Relaxed surfaces of SiIr8 (Cmmm)

Miller indices refer to the conventional cell with roughly a = 3.9 Å, b = 17.0 Å, c = 3.9 Å. A slab's termination, or an adsorbate's site, needn't be the most stable one. Unless it was free, the lattice is the bulk crystal's, which may come from another functional.

A (010) slab (16 Ir and 2 Si atoms), relaxed in r2SCAN:
18
Lattice="5.4942 0 0 0.0103 5.4942 0 0 0 22.9084" pbc="T T F"
Si 0.005 0.005 7.335
Ir 1.402 1.399 8.648
Ir 4.092 1.401 8.636
Ir 1.409 4.089 8.636
Ir 4.098 4.09 8.625
Ir 5.493 2.757 10.482
Ir 2.767 5.487 10.482
Ir 5.496 5.486 10.468
Ir 2.764 2.759 10.552
Ir 1.364 1.362 12.357
Ir 4.13 1.364 12.427
Ir 1.371 4.127 12.427
Ir 4.137 4.129 12.441
Ir 0.03 0.03 14.283
Ir 2.719 0.031 14.273
Ir 0.036 2.719 14.273
Ir 2.727 2.722 14.26
Si 4.123 4.115 15.574

A (010) slab with H2O added as an adsorbate (2 H, 32 Ir, 1 O and 4 Si atoms), relaxed in r2SCAN with the first 18 atoms held:
39
Lattice="-5.4839 5.4942 0 -5.5045 -5.4942 0 0 0 22.9084" pbc="T T F"
Si -5.499 -5.489 6.085
Si -5.489 0.005 6.085
Ir -4.103 -4.095 7.398
Ir -6.901 -1.404 7.375
Ir -4.096 -1.405 7.386
Ir -1.406 -1.404 7.375
Ir -6.896 1.401 7.386
Ir -4.093 1.399 7.398
Ir -1.402 1.401 7.386
Ir -4.085 4.089 7.386
Ir -5.506 -2.737 9.232
Ir -8.231 -0.007 9.232
Ir -5.502 -0.008 9.218
Ir -2.737 -0.007 9.232
Ir -0.008 -0.008 9.218
Ir -5.496 2.757 9.232
Ir -8.235 -2.735 9.302
Ir -2.741 -2.735 9.302
Ir -9.62 1.357 11.108
Ir -4.132 1.358 11.11
Ir -6.863 -1.364 11.188
Ir -4.127 -1.366 11.179
Ir -1.369 -1.366 11.187
Ir -6.859 1.368 11.182
Ir -1.365 1.36 11.178
Ir -4.126 4.129 11.178
Ir -5.479 -5.467 13.041
Ir -5.462 -2.785 13.018
Ir -2.778 -2.77 13.019
Ir -8.284 0.038 13.034
Ir -5.454 0.037 13.045
Ir -2.774 0.029 13.032
Ir -5.461 2.72 13.029
Ir -2.776 2.713 13.008
Si -6.876 -1.378 14.253
Si -6.866 4.112 14.343
H -7.656 -2.456 16.227
H -6.104 -2.479 16.218
O -6.872 -1.882 16.157

A (010) slab with NH3 added as an adsorbate (3 H, 32 Ir, 1 N and 4 Si atoms), relaxed in r2SCAN with the first 18 atoms held:
40
Lattice="-5.4839 5.4942 0 -5.5045 -5.4942 0 0 0 22.9084" pbc="T T F"
Si -5.499 -5.489 6.085
Si -5.489 0.005 6.085
Ir -4.103 -4.095 7.398
Ir -6.901 -1.404 7.375
Ir -4.096 -1.405 7.386
Ir -1.406 -1.404 7.375
Ir -6.896 1.401 7.386
Ir -4.093 1.399 7.398
Ir -1.402 1.401 7.386
Ir -4.085 4.089 7.386
Ir -5.506 -2.737 9.232
Ir -8.231 -0.007 9.232
Ir -5.502 -0.008 9.218
Ir -2.737 -0.007 9.232
Ir -0.008 -0.008 9.218
Ir -5.496 2.757 9.232
Ir -8.235 -2.735 9.302
Ir -2.741 -2.735 9.302
Ir -4.14 -4.133 11.107
Ir -4.128 1.364 11.108
Ir -6.863 -1.366 11.187
Ir -4.127 -1.368 11.181
Ir -1.369 -1.367 11.189
Ir -6.86 1.37 11.181
Ir -1.365 1.359 11.18
Ir -4.127 4.126 11.18
Ir -5.479 -5.468 13.042
Ir -5.463 -2.785 13.024
Ir -2.777 -2.772 13.023
Ir -8.279 0.037 13.024
Ir -5.46 0.035 13.035
Ir -2.776 0.027 13.033
Ir -5.462 2.719 13.033
Ir -2.776 2.713 13.014
Si -6.876 -1.379 14.256
Si -1.382 -1.38 14.353
N -6.857 -1.369 16.201
H -7.459 -2.114 16.544
H -5.907 -1.52 16.53
H -7.198 -0.473 16.542

A (010) slab with NH3 added as an adsorbate (3 H, 32 Ir, 1 N and 4 Si atoms), relaxed in r2SCAN with the first 18 atoms held:
40
Lattice="-5.4839 5.4942 0 -5.5045 -5.4942 0 0 0 22.9084" pbc="T T F"
Si -5.499 -5.489 6.085
Si -5.489 0.005 6.085
Ir -4.103 -4.095 7.398
Ir -6.901 -1.404 7.375
Ir -4.096 -1.405 7.386
Ir -1.406 -1.404 7.375
Ir -6.896 1.401 7.386
Ir -4.093 1.399 7.398
Ir -1.402 1.401 7.386
Ir -4.085 4.089 7.386
Ir -5.506 -2.737 9.232
Ir -8.231 -0.007 9.232
Ir -5.502 -0.008 9.218
Ir -2.737 -0.007 9.232
Ir -0.008 -0.008 9.218
Ir -5.496 2.757 9.232
Ir -8.235 -2.735 9.302
Ir -2.741 -2.735 9.302
Ir -4.154 -4.146 11.102
Ir -4.131 1.361 11.101
Ir -6.864 -1.369 11.163
Ir -4.129 -1.364 11.164
Ir -1.34 -1.337 11.221
Ir -6.856 1.368 11.163
Ir -1.363 1.355 11.185
Ir -4.131 4.128 11.184
Ir -2.806 -2.802 12.991
Ir -5.482 -2.74 12.984
Ir -8.234 0.017 12.983
Ir -5.467 0.028 13.022
Ir -2.789 0.035 13.036
Ir -5.454 2.707 13.036
Ir -2.763 2.727 13.011
Ir -5.46 -5.448 13.197
Si -1.467 -1.463 14.31
Si -6.871 -1.374 14.343
H -9.65 1.313 15.142
N -10.381 0.603 15.206
H -5.694 -4.502 15.699
H -10.018 -0.201 15.707

A (151) slab (32 Ir and 4 Si atoms), relaxed in r2SCAN:
36
Lattice="5.4942 0 0 1.3864 10.9967 0 0 0 21.1165" pbc="T T F"
Si 2.771 8.582 7.166
Ir 1.394 10.648 7.224
Ir 4.141 10.658 7.218
Ir 1.373 1.903 7.39
Ir 4.143 1.956 7.391
Ir 5.523 4.226 7.496
Ir 1.406 6.535 7.538
Ir 2.746 4.265 7.567
Ir 4.11 6.527 7.553
Ir 1.423 8.842 9.229
Ir 4.123 8.842 9.222
Ir 4.134 0.169 9.423
Si 5.513 6.9 9.403
Ir 1.387 0.221 9.463
Ir 2.766 2.513 9.608
Ir 5.501 2.558 9.641
Ir 1.377 4.908 9.738
Ir 4.14 4.907 9.738
Ir 1.406 7.101 11.378
Ir 4.137 7.102 11.379
Ir 2.776 9.452 11.475
Ir 5.511 9.496 11.509
Ir 2.757 0.844 11.694
Ir 5.503 0.791 11.654
Si 2.764 5.109 11.714
Ir 1.36 3.168 11.887
Ir 4.154 3.167 11.895
Ir 5.531 7.744 13.55
Ir 1.377 5.474 13.578
Ir 4.168 5.482 13.564
Ir 2.754 7.784 13.62
Ir 1.41 10.106 13.726
Ir 4.135 10.053 13.725
Ir 1.389 1.361 13.892
Ir 4.136 1.352 13.899
Si 5.506 3.427 13.951

A (151) slab with H2O added as an adsorbate (2 H, 64 Ir, 1 O and 8 Si atoms), relaxed in r2SCAN with the first 36 atoms held:
75
Lattice="10.9884 0 0 1.3864 10.9967 0 0 0 21.1165" pbc="T T F"
Si 2.771 8.582 5.916
Si 8.265 8.582 5.916
Ir 1.394 10.648 5.974
Ir 6.888 10.648 5.974
Ir 4.141 10.658 5.968
Ir 9.635 10.658 5.968
Ir 1.373 1.903 6.14
Ir 6.867 1.903 6.14
Ir 4.143 1.956 6.141
Ir 9.637 1.956 6.141
Ir 5.523 4.226 6.246
Ir 11.017 4.226 6.246
Ir 2.746 4.265 6.317
Ir 8.24 4.265 6.317
Ir 1.406 6.535 6.288
Ir 4.11 6.527 6.303
Ir 6.9 6.535 6.288
Ir 9.604 6.527 6.303
Ir 1.423 8.842 7.979
Ir 4.123 8.842 7.972
Ir 6.917 8.842 7.979
Ir 9.617 8.842 7.972
Ir 1.387 0.221 8.213
Ir 4.134 0.169 8.173
Ir 6.882 0.221 8.213
Ir 9.628 0.169 8.173
Si 5.513 6.9 8.153
Si 11.007 6.9 8.153
Ir 2.766 2.513 8.358
Ir 8.26 2.513 8.358
Ir 5.501 2.558 8.391
Ir 10.995 2.558 8.391
Ir 1.377 4.908 8.488
Ir 4.14 4.907 8.488
Ir 6.871 4.908 8.488
Ir 9.635 4.907 8.488
Ir 1.414 7.103 10.123
Ir 4.145 7.113 10.143
Ir 6.894 7.112 10.146
Ir 9.624 7.105 10.119
Ir 2.784 9.455 10.224
Ir 8.265 9.456 10.225
Ir 5.514 9.498 10.279
Ir 11.006 9.497 10.257
Ir 2.761 0.847 10.439
Ir 5.503 0.797 10.399
Ir 8.254 0.843 10.443
Ir 10.998 0.793 10.403
Si 2.766 5.115 10.457
Si 8.257 5.115 10.457
Ir 1.361 3.172 10.637
Ir 4.153 3.167 10.645
Ir 6.855 3.171 10.634
Ir 9.648 3.172 10.645
Ir 1.375 5.474 12.32
Ir 4.158 5.465 12.306
Ir 6.878 5.457 12.319
Ir 9.665 5.481 12.305
Ir 11.023 7.745 12.293
Ir 5.529 7.735 12.354
Ir 2.736 7.788 12.374
Ir 8.272 7.783 12.373
Ir 1.412 10.11 12.477
Ir 4.109 10.073 12.478
Ir 6.93 10.12 12.478
Ir 9.628 10.056 12.477
Ir 4.142 1.349 12.649
Ir 1.386 1.366 12.642
Ir 6.89 1.368 12.645
Ir 9.633 1.354 12.646
Si 5.506 3.425 12.7
Si 10.999 3.431 12.701
O 5.52 7.737 14.622
H 4.764 8.31 14.825
H 6.31 8.259 14.831

A (151) slab with NH3 added as an adsorbate (3 H, 64 Ir, 1 N and 8 Si atoms), relaxed in r2SCAN with the first 36 atoms held:
76
Lattice="10.9884 0 0 1.3864 10.9967 0 0 0 21.1165" pbc="T T F"
Si 2.771 8.582 5.916
Si 8.265 8.582 5.916
Ir 1.394 10.648 5.974
Ir 6.888 10.648 5.974
Ir 4.141 10.658 5.968
Ir 9.635 10.658 5.968
Ir 1.373 1.903 6.14
Ir 6.867 1.903 6.14
Ir 4.143 1.956 6.141
Ir 9.637 1.956 6.141
Ir 5.523 4.226 6.246
Ir 11.017 4.226 6.246
Ir 2.746 4.265 6.317
Ir 8.24 4.265 6.317
Ir 1.406 6.535 6.288
Ir 4.11 6.527 6.303
Ir 6.9 6.535 6.288
Ir 9.604 6.527 6.303
Ir 1.423 8.842 7.979
Ir 4.123 8.842 7.972
Ir 6.917 8.842 7.979
Ir 9.617 8.842 7.972
Ir 1.387 0.221 8.213
Ir 4.134 0.169 8.173
Ir 6.882 0.221 8.213
Ir 9.628 0.169 8.173
Si 5.513 6.9 8.153
Si 11.007 6.9 8.153
Ir 2.766 2.513 8.358
Ir 8.26 2.513 8.358
Ir 5.501 2.558 8.391
Ir 10.995 2.558 8.391
Ir 1.377 4.908 8.488
Ir 4.14 4.907 8.488
Ir 6.871 4.908 8.488
Ir 9.635 4.907 8.488
Ir 1.4 7.12 10.141
Ir 4.13 7.104 10.124
Ir 6.907 7.101 10.127
Ir 9.64 7.119 10.138
Ir 2.767 9.454 10.224
Ir 8.283 9.454 10.221
Ir 5.511 9.496 10.256
Ir 11.008 9.49 10.286
Ir 2.76 0.844 10.442
Ir 5.505 0.793 10.402
Ir 8.255 0.843 10.442
Ir 10.996 0.793 10.401
Si 2.759 5.116 10.456
Si 8.264 5.116 10.457
Ir 1.361 3.17 10.634
Ir 4.153 3.174 10.645
Ir 6.855 3.173 10.637
Ir 9.647 3.164 10.644
Ir 1.378 5.449 12.318
Ir 4.171 5.478 12.302
Ir 6.87 5.471 12.32
Ir 9.657 5.456 12.305
Ir 5.529 7.745 12.294
Ir 11.022 7.728 12.396
Ir 2.779 7.781 12.369
Ir 8.231 7.786 12.369
Ir 1.442 10.124 12.477
Ir 4.135 10.055 12.474
Ir 6.905 10.11 12.475
Ir 9.597 10.078 12.476
Ir 9.638 1.35 12.649
Ir 1.398 1.369 12.645
Ir 4.139 1.354 12.645
Ir 6.877 1.367 12.642
Si 5.503 3.43 12.702
Si 11.001 3.423 12.706
N 11.014 7.738 14.542
H 11.831 7.248 14.89
H 10.176 7.285 14.889
H 11.035 8.698 14.873
